Relaxed structures from a DFT study of these cases:
- tetrakis(dimethylamido)hafnium adsorbed on a full inhibitor layer of trichloro(propyl)silane (bound by Si(nPr)Cl3 + H* → SiC3H7Cl2* + HCl; 2.6 per nm²) on amorphous Si3N4 with 4.3 NH2 and 4.3 NH per nm²
- the reaction N-H* + Hf(NMe2)4 → N-Hf(NMe2)3* + HNMe2 (Hf(NMe2)4 = tetrakis(dimethylamido)hafnium) at a full inhibitor layer of trichloro(propyl)silane (bound by Si(nPr)Cl3 + H* → SiC3H7Cl2* + HCl; 2.6 per nm²) on amorphous Si3N4 with 4.3 NH2 and 4.3 NH per nm²
- the reaction N-[C3H7Cl2Si]* + Hf(NMe2)4 → N-Hf(NMe2)3* + [C3H7Cl2Si]NMe2 (Hf(NMe2)4 = tetrakis(dimethylamido)hafnium) at a full inhibitor layer of trichloro(propyl)silane (bound by Si(nPr)Cl3 + H* → SiC3H7Cl2* + HCl; 2.6 per nm²) on amorphous Si3N4 with 4.3 NH2 and 4.3 NH per nm²
- tetrakis(dimethylamido)hafnium adsorbed on a full inhibitor layer of trichloro(propyl)silane (bound by Si(nPr)Cl3 + H* → SiC3H7Cl2* + HCl; 2.6 per nm²), less one molecule per cell, on amorphous Si3N4 with 4.3 NH2 and 4.3 NH per nm²
- the reaction N-H* + Hf(NMe2)4 → N-Hf(NMe2)3* + HNMe2 (Hf(NMe2)4 = tetrakis(dimethylamido)hafnium) at a full inhibitor layer of trichloro(propyl)silane (bound by Si(nPr)Cl3 + H* → SiC3H7Cl2* + HCl; 2.6 per nm²), less one molecule per cell, on amorphous Si3N4 with 4.3 NH2 and 4.3 NH per nm²
- the reaction N-[C3H7Cl2Si]* + Hf(NMe2)4 → N-Hf(NMe2)3* + [C3H7Cl2Si]NMe2 (Hf(NMe2)4 = tetrakis(dimethylamido)hafnium) at a full inhibitor layer of trichloro(propyl)silane (bound by Si(nPr)Cl3 + H* → SiC3H7Cl2* + HCl; 2.6 per nm²), less one molecule per cell, on amorphous Si3N4 with 4.3 NH2 and 4.3 NH per nm²

They can include metastable forms and reference structures, such as a clean host or a free molecule. Learned potentials proposed many of the starting structures, and made any amorphous part.

A slab (C17Cl6H70HfN50Si34), relaxed in r2SCAN+rVV10 with the first 39 atoms held:
178
Lattice="10.7284 0 0 0.5929 10.8538 0 0 0 32.5" pbc="T T F"
H 2.188 4.547 6
H 5.754 2.33 6.18
H 10.494 4.261 6.169
H 3.997 7.335 6.398
H 6.981 8.052 6.418
H 3.483 2.948 6.589
H 6.258 10.457 6.727
H 5.228 4.859 6.786
Si 1.007 4.577 6.898
H 1.956 8.568 7.009
H 10.335 1.802 7.179
N 3.734 6.919 7.282
Si 5.192 1.868 7.478
N 3.711 2.662 7.536
N 8.811 6.255 7.483
H 2.967 10.382 7.474
N 5.474 0.144 7.553
H 8.732 0.884 7.606
H 11.187 8.916 7.608
N 0.959 6.191 7.706
Si 7.428 7.49 7.714
N 8.138 0.096 7.828
Si 4.791 5.75 7.882
Si 2.231 7.385 7.867
N 10.335 8.554 8.019
N 1.193 3.546 8.275
Si 10.277 6.88 8.401
N 3.258 10.443 8.433
Si 10.619 2.415 8.501
N 6.178 6.616 8.522
Si 6.697 0.455 8.707
N 6.376 2.136 8.839
Si 2.889 3.427 8.774
Si 9.291 9.658 8.783
Si 8.696 4.95 8.914
N 7.897 8.588 8.904
N 9.094 3.269 8.985
N 3.942 4.813 9.137
N 2.371 7.853 9.543
Si 2.271 0.797 9.616
N 0.549 1.149 9.561
Si 3.489 9.257 9.628
Si 7.489 3.034 9.845
N 9.789 5.97 9.794
N 7.274 4.745 9.89
N 3.09 2.264 9.995
N 4.985 8.627 10
Si 6.639 8.921 10.044
Si 6.427 6.205 10.22
N 7.103 10.535 10.342
N 9.642 10.545 10.3
Si 3.925 5.089 10.824
N 3.431 10.556 10.805
Si 10.524 0.279 10.882
Si 1.973 7.054 11.088
N 7.027 7.604 11.132
N 5.008 6.286 11.22
N 2.299 5.338 11.271
N 7.759 2.486 11.48
Si 10.021 5.744 11.458
N 0.975 9.674 11.542
Si 8.428 10.34 11.496
Si 3.652 2.455 11.623
N 4.643 3.8 11.643
Si 4.712 7.937 11.62
N 0.389 7.046 11.747
N 10.517 4.117 11.832
N 3.034 7.998 12.111
N 4.742 1.268 12.204
N 10.466 1.346 12.273
Si 9.427 2.778 12.289
N 8.993 8.873 12.331
Si 4.38 10.711 12.26
Si 1.46 4.267 12.405
Si 10.652 8.576 12.355
Si 6.434 1.755 12.549
N 8.701 6.03 12.53
N 2.217 2.697 12.567
H 4.956 4.081 12.568
Si 7.94 7.539 12.569
N 5.239 9.274 12.6
Si 2.162 9.38 12.764
N 7.329 0.34 12.873
Si 1.262 1.41 13.226
H 8.666 5.407 13.331
N 2.92 10.835 13.29
H 5.828 9.198 13.416
N 0.893 8.77 13.826
H 8.151 10.838 13.788
N 9.025 3.207 13.916
N 6.236 2.728 13.978
N 1.578 4.981 13.96
H 6.971 3.435 14.065
H 1.299 5.944 14.091
N 7.237 7.817 14.148
H 9.831 3.594 14.396
H 8.656 2.473 14.511
Cl 4.652 6.218 14.514
H 7.776 8.566 14.582
N 0.837 1.876 14.827
H 1.315 4.413 14.755
H 10.758 1.434 15.247
Si 6.375 6.957 15.343
Cl 4.824 0.351 15.382
H 1.612 1.818 15.478
Si 5.619 2.259 15.495
Si 0.604 8.895 15.46
H 3.608 3.628 15.557
H 2.788 9.849 15.816
Cl 9.843 10.334 15.824
Cl 7.457 5.324 16.012
Cl 10.428 7.17 16.166
C 4.362 3.343 16.301
H 5.315 8.803 16.488
C 2.103 9.294 16.47
H 4.886 4.27 16.556
H 2.591 8.333 16.684
C 5.935 7.967 16.827
Cl 7.166 2.006 16.859
H 9.616 3.123 16.889
H 7.852 8.966 16.97
H 3.007 1.973 17.282
H 10.427 4.638 17.314
H 0.579 3.102 17.4
H 0.928 0.227 17.518
H 5.284 7.345 17.456
C 3.709 2.766 17.56
C 10.334 3.582 17.583
C 7.135 8.473 17.633
H 2.306 4.41 17.713
C 1.868 10.073 17.767
H 7.664 7.617 18.064
H 3.952 10.581 18.062
H 4.461 2.286 18.196
H 1.057 9.618 18.344
H 6.252 10.334 18.298
C 2.989 3.848 18.353
H 1.418 7.028 18.595
C 3.122 10.147 18.623
H 9.346 1.405 18.709
C 6.737 9.454 18.727
H 6.732 4.076 18.793
H 3.705 4.56 18.771
H 9.959 8.458 18.823
H 3.43 9.149 18.945
N 9.92 3.431 18.959
H 5.842 5.582 19.076
H 2.407 3.427 19.178
H 0.255 1.638 19.343
H 7.61 9.8 19.284
C 9.957 2.041 19.368
H 6.039 8.998 19.435
H 2.964 10.755 19.517
C 6.391 4.762 19.569
C 1.168 6.664 19.604
H 1.567 5.648 19.686
C 9.92 8.013 19.829
N 10.471 6.678 19.856
H 8.872 8.001 20.136
H 5.665 4.231 20.206
Hf 9.508 4.936 20.278
N 7.505 5.261 20.334
H 1.714 7.291 20.327
H 9.583 1.921 20.389
H 10.464 8.688 20.509
H 6.571 7.05 20.992
C 7.078 6.158 21.391
H 7.936 6.505 21.981
N 10.056 4.308 22.14
H 6.384 5.667 22.089
H 1.151 5.343 22.248
H 8.296 3.186 22.387
C 0.535 4.669 22.848
C 9.223 3.418 22.921
H 9.731 2.466 23.139
H 1.144 3.785 23.093
H 0.314 5.181 23.798
H 8.943 3.865 23.888

A slab (C17Cl6H70HfN50Si34), relaxed in r2SCAN+rVV10 with the first 39 atoms held:
178
Lattice="10.7284 0 0 0.5929 10.8538 0 0 0 32.5" pbc="T T F"
H 2.188 4.547 6
H 5.754 2.33 6.18
H 10.494 4.261 6.169
H 3.997 7.335 6.398
H 6.981 8.052 6.418
H 3.483 2.948 6.589
H 6.258 10.457 6.727
H 5.228 4.859 6.786
Si 1.007 4.577 6.898
H 1.956 8.568 7.009
H 10.335 1.802 7.179
N 3.734 6.919 7.282
Si 5.192 1.868 7.478
N 3.711 2.662 7.536
N 8.811 6.255 7.483
H 2.967 10.382 7.474
N 5.474 0.144 7.553
H 8.732 0.884 7.606
H 11.187 8.916 7.608
N 0.959 6.191 7.706
Si 7.428 7.49 7.714
N 8.138 0.096 7.828
Si 4.791 5.75 7.882
Si 2.231 7.385 7.867
N 10.335 8.554 8.019
N 1.193 3.546 8.275
Si 10.277 6.88 8.401
N 3.258 10.443 8.433
Si 10.619 2.415 8.501
N 6.178 6.616 8.522
Si 6.697 0.455 8.707
N 6.376 2.136 8.839
Si 2.889 3.427 8.774
Si 9.291 9.658 8.783
Si 8.696 4.95 8.914
N 7.897 8.588 8.904
N 9.094 3.269 8.985
N 3.942 4.813 9.137
N 2.371 7.853 9.543
Si 2.273 0.799 9.617
N 0.553 1.151 9.558
Si 3.487 9.259 9.631
Si 7.492 3.032 9.85
N 9.785 5.974 9.792
N 7.275 4.745 9.894
N 3.089 2.269 10.003
N 4.983 8.627 9.996
Si 6.636 8.922 10.041
Si 6.427 6.205 10.219
N 7.104 10.535 10.339
N 9.649 10.548 10.297
Si 3.93 5.084 10.825
N 3.434 10.561 10.808
Si 10.533 0.282 10.883
Si 1.974 7.048 11.09
N 7.023 7.604 11.129
N 5.008 6.286 11.22
N 2.307 5.33 11.286
N 7.767 2.48 11.484
Si 10.009 5.749 11.453
N 0.978 9.668 11.531
Si 8.434 10.337 11.486
Si 3.659 2.457 11.631
N 4.659 3.796 11.638
Si 4.71 7.938 11.615
N 0.387 7.039 11.744
N 10.5 4.124 11.823
N 3.032 7.996 12.11
N 4.74 1.269 12.228
N 10.493 1.347 12.275
Si 9.438 2.76 12.298
Si 10.652 8.575 12.342
N 8.993 8.867 12.318
Si 4.375 10.711 12.271
Si 1.429 4.254 12.391
N 8.696 6.037 12.533
Si 6.447 1.742 12.56
N 2.229 2.718 12.585
H 5.007 4.072 12.552
Si 7.932 7.545 12.566
N 5.241 9.275 12.591
Si 2.157 9.377 12.764
N 7.352 0.334 12.866
Si 1.292 1.418 13.274
H 8.618 5.394 13.313
N 2.914 10.823 13.3
H 5.803 9.193 13.425
N 0.884 8.773 13.815
H 8.119 10.795 13.777
N 9.059 3.193 13.932
N 6.277 2.687 14
N 1.317 4.856 14.012
H 7.078 3.317 14.12
H 0.869 5.756 14.139
N 7.22 7.832 14.143
H 9.815 3.731 14.346
H 2.184 4.864 14.537
Cl 4.576 6.332 14.495
H 8.839 2.434 14.568
H 7.755 8.582 14.58
N 0.994 1.829 14.906
H 0.895 2.82 15.092
H 3.458 3.19 15.244
Si 6.345 6.982 15.332
Cl 5.008 0.209 15.426
H 0.316 1.299 15.436
Si 0.525 8.83 15.435
Si 5.611 2.193 15.493
Cl 9.785 10.294 15.787
Cl 7.353 5.288 15.929
Cl 10.28 7.088 15.987
C 4.187 3.208 16.066
H 4.571 4.232 16.118
H 2.717 8.402 16.32
H 2.373 10.124 16.293
H 5.209 8.71 16.621
C 1.948 9.148 16.566
C 5.916 7.912 16.87
Cl 7.08 2.161 16.964
H 7.624 9.218 17.09
H 2.887 1.951 17.233
H 1.888 4.264 17.191
C 3.512 2.837 17.385
H 10.049 1.548 17.526
H 5.354 7.188 17.479
C 7.093 8.464 17.678
C 2.668 3.993 17.91
H 7.813 7.661 17.868
H 4.265 2.572 18.133
H 3.289 4.881 18.069
C 1.604 9.098 18.057
H 10.837 2.961 18.247
H 1.219 8.104 18.311
H 0.792 9.8 18.264
H 9.222 5 18.365
H 10.904 5.546 18.406
C 10.491 1.947 18.452
H 0.651 1.333 18.677
H 5.834 4.651 18.671
H 3.204 10.413 18.701
H 8.504 0.223 18.839
H 3.604 8.699 18.791
H 5.996 9.943 18.822
H 2.184 3.749 18.858
C 9.946 5.594 18.945
H 9.602 6.639 18.906
C 2.801 9.424 18.939
C 6.644 9.08 18.996
H 6.993 5.793 19.373
N 9.534 1.94 19.534
C 6.273 5.008 19.618
H 6.086 8.356 19.597
H 7.5 9.416 19.585
C 8.979 0.621 19.748
H 5.555 2.39 19.814
H 2.532 9.416 19.998
H 10.343 10.751 20.06
H 5.46 5.469 20.201
N 6.911 3.94 20.35
N 10.062 5.107 20.302
H 8.22 0.638 20.538
H 1.287 5.841 20.62
C 5.975 2.89 20.699
Hf 8.884 3.509 20.673
C 11.013 5.87 21.074
H 10.721 6.929 21.142
H 6.461 2.122 21.311
H 5.133 3.281 21.291
H 0.358 5.473 22.087
H 10.702 1.666 22.264
N 9.063 2.931 22.614
C 10.067 2 23.088
H 7.402 4.02 23.288
H 9.611 1.108 23.544
C 8.172 3.349 23.676
H 10.715 2.456 23.852
H 7.667 2.491 24.145
H 8.711 3.881 24.473

A slab (C17Cl6H70HfN50Si34), relaxed in r2SCAN+rVV10 with the first 39 atoms held:
178
Lattice="10.7284 0 0 0.5929 10.8538 0 0 0 32.5" pbc="T T F"
H 2.188 4.547 6
H 5.754 2.33 6.18
H 10.494 4.261 6.169
H 3.997 7.335 6.398
H 6.981 8.052 6.418
H 3.483 2.948 6.589
H 6.258 10.457 6.727
H 5.228 4.859 6.786
Si 1.007 4.577 6.898
H 1.956 8.568 7.009
H 10.335 1.802 7.179
N 3.734 6.919 7.282
Si 5.192 1.868 7.478
N 3.711 2.662 7.536
N 8.811 6.255 7.483
H 2.967 10.382 7.474
N 5.474 0.144 7.553
H 8.732 0.884 7.606
H 11.187 8.916 7.608
N 0.959 6.191 7.706
Si 7.428 7.49 7.714
N 8.138 0.096 7.828
Si 4.791 5.75 7.882
Si 2.231 7.385 7.867
N 10.335 8.554 8.019
N 1.193 3.546 8.275
Si 10.277 6.88 8.401
N 3.258 10.443 8.433
Si 10.619 2.415 8.501
N 6.178 6.616 8.522
Si 6.697 0.455 8.707
N 6.376 2.136 8.839
Si 2.889 3.427 8.774
Si 9.291 9.658 8.783
Si 8.696 4.95 8.914
N 7.897 8.588 8.904
N 9.094 3.269 8.985
N 3.942 4.813 9.137
N 2.371 7.853 9.543
Si 2.271 0.797 9.616
N 0.55 1.149 9.561
Si 3.489 9.257 9.628
Si 7.489 3.035 9.845
N 9.789 5.97 9.794
N 7.274 4.745 9.891
N 3.088 2.265 9.996
N 4.985 8.628 10
Si 6.639 8.922 10.044
Si 6.427 6.204 10.22
N 7.103 10.535 10.343
N 9.643 10.547 10.299
Si 3.925 5.089 10.823
N 3.43 10.556 10.805
Si 10.525 0.279 10.881
Si 1.973 7.053 11.088
N 7.027 7.604 11.132
N 5.008 6.286 11.218
N 2.3 5.338 11.272
N 7.759 2.485 11.48
Si 10.021 5.744 11.458
N 0.975 9.673 11.542
Si 8.429 10.342 11.495
Si 3.652 2.456 11.623
N 4.643 3.801 11.643
Si 4.713 7.936 11.62
N 0.39 7.046 11.747
N 10.516 4.117 11.832
N 3.035 7.997 12.111
N 4.743 1.268 12.204
N 10.468 1.346 12.272
Si 9.427 2.777 12.288
N 8.994 8.875 12.33
Si 4.381 10.711 12.259
Si 1.459 4.267 12.406
Si 10.652 8.576 12.354
Si 6.434 1.755 12.549
N 8.701 6.031 12.531
N 2.217 2.698 12.568
H 4.957 4.082 12.567
Si 7.94 7.54 12.567
N 5.24 9.274 12.599
Si 2.163 9.379 12.763
N 7.333 0.344 12.874
Si 1.262 1.409 13.226
H 8.669 5.411 13.334
N 2.921 10.834 13.291
H 5.821 9.196 13.42
N 0.893 8.77 13.826
H 8.134 10.826 13.787
N 9.026 3.201 13.917
N 6.233 2.73 13.977
N 1.577 4.982 13.96
H 6.97 3.435 14.067
H 1.295 5.944 14.089
N 7.24 7.82 14.149
H 9.832 3.588 14.397
H 8.658 2.466 14.509
Cl 4.654 6.223 14.505
H 7.779 8.567 14.585
N 0.838 1.87 14.831
H 1.314 4.415 14.756
H 10.754 1.431 15.247
Si 6.377 6.955 15.34
Cl 4.805 0.362 15.382
H 1.612 1.798 15.482
Si 5.613 2.264 15.494
Si 0.605 8.893 15.459
H 3.605 3.638 15.556
H 2.764 9.901 15.821
Cl 9.833 10.32 15.832
Cl 7.458 5.317 15.995
Cl 10.444 7.161 16.169
C 4.36 3.354 16.3
H 5.35 8.816 16.487
C 2.106 9.302 16.463
H 4.888 4.281 16.551
H 2.625 8.348 16.632
C 5.936 7.956 16.829
Cl 7.161 1.999 16.858
H 9.602 3.139 16.923
H 7.898 8.859 17.037
H 2.999 1.995 17.291
H 0.57 3.13 17.42
H 10.4 4.658 17.363
H 5.251 7.347 17.433
H 0.897 0.176 17.589
C 3.708 2.785 17.564
C 10.321 3.597 17.617
H 2.31 4.435 17.714
C 7.129 8.414 17.676
C 1.864 10.021 17.792
H 7.595 7.539 18.141
H 3.936 10.583 18.096
H 4.459 2.304 18.2
H 6.31 10.326 18.275
C 2.997 3.876 18.354
H 1.072 9.521 18.358
H 1.4 6.988 18.607
C 3.126 10.092 18.64
C 6.733 9.432 18.739
H 9.354 1.395 18.752
H 6.797 4.095 18.76
H 3.719 4.59 18.758
H 9.926 8.445 18.846
H 3.469 9.087 18.901
N 9.922 3.424 18.996
H 5.871 5.582 19.035
H 2.42 3.465 19.187
H 0.284 1.638 19.328
H 7.597 9.744 19.329
C 9.984 2.032 19.392
H 5.983 9.021 19.42
C 6.42 4.764 19.534
C 1.155 6.651 19.627
H 2.957 10.643 19.569
H 1.551 5.635 19.734
N 10.461 6.675 19.887
C 9.908 8.009 19.857
H 5.685 4.21 20.142
H 8.866 7.995 20.185
Hf 9.505 4.932 20.309
N 7.502 5.271 20.339
H 1.706 7.296 20.331
H 9.649 1.903 20.425
H 10.463 8.69 20.522
H 6.533 7.043 20.989
C 7.031 6.147 21.394
H 7.864 6.488 22.021
H 6.31 5.639 22.055
N 10.034 4.334 22.184
H 8.336 3.102 22.303
H 1.035 5.495 22.415
C 9.208 3.386 22.901
C 0.438 4.768 22.97
H 9.758 2.464 23.149
H 1.095 3.926 23.24
H 8.832 3.806 23.848
H 10.851 5.245 23.911

A slab (C9Cl6H46N46Si34), relaxed in r2SCAN+rVV10 with the first 39 atoms held:
141
Lattice="10.7284 0 0 0.5929 10.8538 0 0 0 27.5" pbc="T T F"
H 2.188 4.547 6
H 5.754 2.33 6.18
H 10.494 4.261 6.169
H 3.997 7.335 6.398
H 6.981 8.052 6.417
H 3.483 2.948 6.589
H 6.258 10.457 6.727
H 5.228 4.859 6.786
Si 1.007 4.577 6.898
H 1.956 8.568 7.009
H 10.335 1.802 7.178
N 3.734 6.919 7.282
Si 5.192 1.868 7.478
N 3.711 2.662 7.536
N 8.811 6.255 7.483
H 2.967 10.382 7.474
N 5.474 0.144 7.553
H 8.732 0.884 7.605
H 11.187 8.916 7.608
N 0.959 6.191 7.706
Si 7.428 7.49 7.714
N 8.138 0.096 7.828
Si 4.791 5.75 7.882
Si 2.231 7.385 7.867
N 10.335 8.554 8.019
N 1.193 3.546 8.275
Si 10.277 6.88 8.401
N 3.258 10.443 8.433
Si 10.619 2.415 8.501
N 6.178 6.616 8.522
Si 6.697 0.455 8.707
N 6.376 2.136 8.839
Si 2.889 3.427 8.774
Si 9.291 9.658 8.783
Si 8.696 4.95 8.914
N 7.897 8.588 8.904
N 9.094 3.269 8.985
N 3.942 4.813 9.137
N 2.371 7.853 9.543
Si 2.267 0.798 9.615
N 0.546 1.145 9.561
Si 3.485 9.259 9.628
Si 7.49 3.034 9.842
N 9.784 5.983 9.795
N 7.275 4.746 9.892
N 3.079 2.267 10.004
N 4.981 8.629 9.996
Si 6.635 8.922 10.041
Si 6.424 6.205 10.22
N 7.109 10.535 10.335
N 9.656 10.526 10.297
Si 3.921 5.085 10.822
N 3.424 10.557 10.805
Si 10.529 0.275 10.889
Si 1.979 7.051 11.1
N 7.016 7.606 11.136
N 5.002 6.285 11.219
N 2.297 5.33 11.269
N 7.763 2.48 11.472
Si 10.016 5.758 11.456
Si 8.438 10.317 11.482
Si 3.641 2.454 11.637
N 4.644 3.788 11.623
Si 4.715 7.939 11.617
N 0.984 9.678 11.579
N 10.508 4.127 11.799
N 0.398 7.045 11.77
N 3.039 7.993 12.137
N 4.734 1.266 12.223
N 10.462 1.356 12.266
Si 9.428 2.789 12.278
N 9.001 8.856 12.324
Si 4.375 10.708 12.256
Si 1.431 4.262 12.402
Si 10.66 8.575 12.379
Si 6.443 1.721 12.523
H 5.017 4.06 12.524
N 8.701 6.038 12.533
N 2.208 2.703 12.592
Si 7.931 7.54 12.575
N 5.26 9.285 12.574
N 7.337 0.315 12.846
Si 2.168 9.378 12.809
Si 1.252 1.402 13.245
H 8.627 5.373 13.296
N 2.941 10.836 13.31
H 5.807 9.225 13.419
H 8.119 10.801 13.764
N 9.056 3.271 13.91
N 0.884 8.793 13.877
N 6.304 2.665 13.959
H 7.034 3.377 14.019
N 1.355 4.915 13.985
H 1.142 5.897 14.1
N 7.254 7.849 14.164
H 9.906 3.649 14.333
Cl 5.446 5.48 14.407
H 8.739 2.522 14.515
H 2.079 4.637 14.631
H 7.814 8.592 14.582
N 0.718 1.737 14.832
H 10.592 1.291 15.133
Si 6.228 7.126 15.31
Si 5.688 2.288 15.491
Si 0.493 8.951 15.491
H 1.418 1.69 15.558
Cl 5.503 0.246 15.721
Cl 4.542 8.238 15.73
Cl 9.499 10.172 15.699
Cl 3.752 2.937 15.85
H 2.627 9.96 16.069
Cl 10.542 7.138 16.235
H 7.159 3.924 16.513
C 1.733 9.712 16.651
H 7.703 2.283 16.789
C 6.815 2.929 16.816
H 7.9 6.13 16.755
C 6.987 6.705 16.944
H 1.306 10.674 16.953
H 7.983 8.588 17.327
H 6.287 6.033 17.457
H 2.501 7.941 17.631
C 7.301 7.907 17.843
C 2.096 8.917 17.909
H 6.382 8.471 18.029
C 6.252 2.971 18.237
H 4.018 9.871 18.21
H 5.397 3.653 18.265
H 5.859 1.985 18.507
H 1.189 8.714 18.486
C 3.102 9.668 18.77
H 7.704 4.387 19
H 8.863 6.949 18.999
H 2.697 10.628 19.097
C 7.923 7.48 19.166
H 8.137 2.702 19.276
C 7.3 3.404 19.253
H 7.254 6.811 19.714
H 3.37 9.094 19.66
H 8.13 8.34 19.805
H 6.883 3.462 20.26

A slab (C17Cl6H70HfN50Si34), relaxed in r2SCAN+rVV10 with the first 39 atoms held:
178
Lattice="10.7284 0 0 0.5929 10.8538 0 0 0 32.5" pbc="T T F"
H 2.188 4.547 6
H 5.754 2.33 6.18
H 10.494 4.261 6.169
H 3.997 7.335 6.398
H 6.981 8.052 6.418
H 3.483 2.948 6.589
H 6.258 10.457 6.727
H 5.228 4.859 6.786
Si 1.007 4.577 6.898
H 1.956 8.568 7.009
H 10.335 1.802 7.179
N 3.734 6.919 7.282
Si 5.192 1.868 7.478
N 3.711 2.662 7.536
N 8.811 6.255 7.483
H 2.967 10.382 7.474
N 5.474 0.144 7.553
H 8.732 0.884 7.606
H 11.187 8.916 7.608
N 0.959 6.191 7.706
Si 7.428 7.49 7.714
N 8.138 0.096 7.828
Si 4.791 5.75 7.882
Si 2.231 7.385 7.867
N 10.335 8.554 8.019
N 1.193 3.546 8.275
Si 10.277 6.88 8.401
N 3.258 10.443 8.433
Si 10.619 2.415 8.501
N 6.178 6.616 8.522
Si 6.697 0.455 8.707
N 6.376 2.136 8.839
Si 2.889 3.427 8.774
Si 9.291 9.658 8.783
Si 8.696 4.95 8.914
N 7.897 8.588 8.904
N 9.094 3.269 8.985
N 3.942 4.813 9.137
N 2.371 7.853 9.543
Si 2.259 0.799 9.62
N 0.541 1.153 9.571
Si 3.479 9.261 9.632
N 9.785 5.975 9.792
Si 7.499 3.026 9.852
N 7.276 4.745 9.892
N 3.073 2.27 10.012
N 4.976 8.627 9.971
Si 6.625 8.93 10.02
Si 6.422 6.198 10.216
N 7.099 10.535 10.336
N 9.655 10.528 10.304
Si 3.926 5.076 10.82
N 3.412 10.561 10.819
Si 10.525 0.292 10.907
Si 1.988 7.043 11.088
N 6.973 7.627 11.145
N 5.002 6.277 11.213
N 2.3 5.318 11.257
N 7.76 2.456 11.464
Si 10.01 5.744 11.451
Si 8.429 10.319 11.481
Si 3.631 2.448 11.648
N 4.628 3.784 11.637
Si 4.749 7.941 11.602
N 0.988 9.68 11.564
N 0.398 7.036 11.738
N 10.5 4.127 11.843
N 3.058 7.989 12.119
N 4.723 1.269 12.254
N 10.474 1.339 12.312
Si 10.664 8.565 12.329
N 9.003 8.844 12.312
Si 4.357 10.715 12.276
Si 9.423 2.787 12.422
Si 1.421 4.244 12.366
Si 6.451 1.74 12.512
H 5.072 4.035 12.512
N 8.677 6.021 12.509
N 2.185 2.689 12.602
Si 7.925 7.531 12.558
N 5.214 9.285 12.604
Si 2.172 9.362 12.79
N 7.257 0.267 12.852
H 6.056 9.378 13.148
Si 1.257 1.388 13.299
H 8.632 5.359 13.282
N 2.914 10.824 13.343
H 7.672 0.072 13.749
N 0.909 8.738 13.832
N 6.348 2.772 13.898
N 9.099 3.186 14.019
H 7.256 3.296 13.974
N 1.489 4.97 13.951
H 0.857 5.76 14.042
H 2.423 5.336 14.129
N 7.193 7.851 14.114
Cl 5.129 5.642 14.438
H 8.73 2.38 14.524
H 7.769 8.575 14.545
H 10.688 2.355 14.863
N 0.722 1.652 15.004
H 0.185 0.803 15.2
Si 6.067 7.275 15.242
Si 5.73 2.389 15.413
Si 11.05 8.658 15.373
Cl 3.671 2.589 15.482
Cl 9.903 6.947 15.513
H 1.296 4.095 15.555
Cl 4.515 8.572 15.612
Cl 9.617 10.148 15.648
Cl 6.063 0.393 15.843
H 9.91 4.253 15.943
H 1.875 6.103 16.345
N 1.2 4.117 16.593
H 3.219 0.118 16.714
H 5.918 4.386 16.693
H 2.289 8.151 16.721
C 6.336 3.39 16.848
H 7.424 3.505 16.803
H 7.528 6.123 16.824
H 8.896 1.81 16.907
C 10.485 4.289 16.874
C 6.744 6.881 16.926
C 1.392 8.753 16.873
H 3.083 4.971 16.968
C 2.03 5.255 17.013
H 1.733 9.79 16.969
H 8.054 8.589 17.158
H 10.293 5.207 17.425
H 10.104 3.483 17.521
H 5.926 6.411 17.486
C 7.269 8.079 17.722
C 3.452 0.025 17.778
Hf 1.275 2.167 17.76
H 4.532 0.168 17.888
C 8.942 1.476 17.945
H 6.464 8.808 17.857
H 8.331 0.566 18.013
H 1.778 5.545 18.028
H 10.993 7.318 18.027
H 3.82 9.847 18.081
H 4.804 2.66 18.182
C 5.882 2.858 18.21
C 0.677 8.322 18.156
H 10.546 8.975 18.331
N 10.299 1.23 18.374
H 6.346 1.888 18.404
N 2.711 0.976 18.577
H 8.457 2.237 18.578
H 8.64 6.946 18.962
C 7.817 7.657 19.08
H 5.651 4.764 19.221
H 2.445 7.651 19.21
H 3.384 3.675 19.307
C 6.196 3.824 19.345
N 1.302 3.382 19.405
H 7.261 4.072 19.371
C 1.605 8.335 19.361
H 2.021 9.331 19.517
H 8.193 8.514 19.644
C 10.27 0.614 19.69
H 7.044 7.171 19.681
H 10.321 10.513 19.669
H 9.969 3.414 19.82
C 2.526 3.973 19.91
H 2.483 5.072 19.92
C 3.117 0.857 19.961
H 0.545 0.43 20.066
H 4.169 1.155 20.097
H 10.796 4.959 20.088
C 10.9 3.862 20.166
H 5.922 3.406 20.316
H 1.085 8.037 20.275
H 3.634 10.668 20.304
H 9.749 1.258 20.416
H 2.497 1.474 20.609
H 2.726 3.659 20.946
H 0.279 3.634 21.238
